Relaxed surfaces of Mo2N3 (P63/mcm)

Miller indices refer to the conventional cell with roughly a = 5.0 Å, c = 18.9 Å. A slab's termination, or an adsorbate's site, needn't be the most stable one. Unless it was free, the lattice is the bulk crystal's, which may come from another functional.

A (0001) slab with H added as an adsorbate (HMo48N72), relaxed in r2SCAN with the first 60 atoms held:
121
Lattice="0 8.5724 0 -7.4239 4.2862 0 0 0 32.0173" pbc="T T F"
N -1.658 2.871 6.174
N -4.108 4.286 6.174
N -6.607 5.701 6.174
N -1.658 5.701 6.174
N -4.132 7.157 6.174
N -6.583 8.572 6.174
N -1.634 8.572 6.174
N -4.132 9.987 6.174
N -6.607 11.444 6.174
Mo -2.475 1.429 7.24
Mo -4.949 2.857 7.24
Mo 0 2.857 7.24
Mo -4.949 5.715 7.24
Mo 0 5.715 7.24
Mo -2.475 7.144 7.24
Mo 0 0 7.379
Mo -2.475 4.286 7.379
Mo -4.949 8.572 7.379
N -1.642 2.844 8.683
N -4.14 4.286 8.683
N -6.591 5.728 8.683
N -1.642 5.728 8.683
N -4.117 7.13 8.683
N -6.614 8.572 8.683
N -1.665 8.572 8.683
N -4.117 10.014 8.683
N -6.591 11.416 8.683
Mo -2.475 1.429 10.048
Mo -4.949 2.857 10.048
Mo 0 2.857 10.048
Mo -4.949 5.715 10.048
Mo 0 5.715 10.048
Mo -2.475 7.144 10.048
N -0.821 1.423 11.508
N -3.296 2.863 11.508
N -5.781 4.286 11.508
N -0.832 4.286 11.508
N -3.296 5.709 11.508
N -5.771 7.15 11.508
N -0.821 7.15 11.508
N -3.306 8.572 11.508
N -5.771 9.995 11.508
Mo 0 0 12.766
Mo -2.475 1.429 12.813
Mo -4.949 2.857 12.813
Mo 0 2.857 12.813
Mo -2.475 4.286 12.766
Mo -4.949 5.715 12.813
Mo 0 5.715 12.813
Mo -2.475 7.144 12.813
Mo -4.949 8.572 12.766
N -0.824 1.427 14.068
N -3.299 2.859 14.068
N -5.776 4.286 14.068
N -0.826 4.286 14.068
N -3.299 5.714 14.068
N -5.773 7.145 14.068
N -0.824 7.145 14.068
N -3.301 8.572 14.068
N -5.773 10 14.068
N -5.775 4.286 15.449
N -3.298 5.713 15.449
N -5.774 7.145 15.449
N -0.824 7.144 15.449
N -3.301 8.573 15.449
N -5.774 10 15.449
N -0.824 1.428 15.45
N -3.298 2.859 15.45
N -0.827 4.286 15.45
Mo -2.475 1.428 16.706
Mo -4.949 2.857 16.704
Mo 0.001 2.857 16.706
Mo -4.949 5.715 16.701
Mo 0 5.715 16.704
Mo -2.475 7.143 16.701
Mo 0 0.001 16.751
Mo -2.474 4.286 16.752
Mo -4.948 8.571 16.75
N -0.822 1.424 18.012
N -3.296 2.862 18.009
N -5.782 4.291 18.009
N -0.83 4.285 18.009
N -3.298 5.711 18.01
N -5.766 7.145 18.01
N -0.826 7.153 18.009
N -3.305 8.566 18.01
N -5.768 9.991 18.008
Mo -2.468 1.432 19.476
Mo -0.006 2.853 19.476
Mo -4.959 5.713 19.465
Mo -2.468 7.151 19.465
Mo -7.412 9.998 19.468
Mo -4.953 11.418 19.468
N -1.636 2.834 20.842
N -4.144 4.277 20.83
N -6.594 5.718 20.828
N -1.632 5.728 20.83
N -6.615 8.57 20.837
N -1.655 8.569 20.828
N -4.115 10.014 20.837
N -6.594 11.422 20.813
N -4.112 7.121 20.883
Mo -2.477 4.291 22.142
Mo -4.951 8.576 22.131
Mo -7.418 12.849 22.12
Mo -4.955 5.687 22.217
Mo -2.447 7.135 22.217
Mo -4.952 2.862 22.274
Mo -0.002 5.719 22.274
Mo -7.409 7.129 22.311
Mo -2.47 9.981 22.311
N -1.653 2.864 23.349
N -4.095 4.271 23.338
N -6.598 5.697 23.345
N -1.651 5.682 23.338
N -1.634 8.562 23.345
N -6.595 11.423 23.333
N -4.127 7.148 23.412
N -6.574 8.56 23.35
N -4.126 9.973 23.35
H -4.147 7.183 24.426
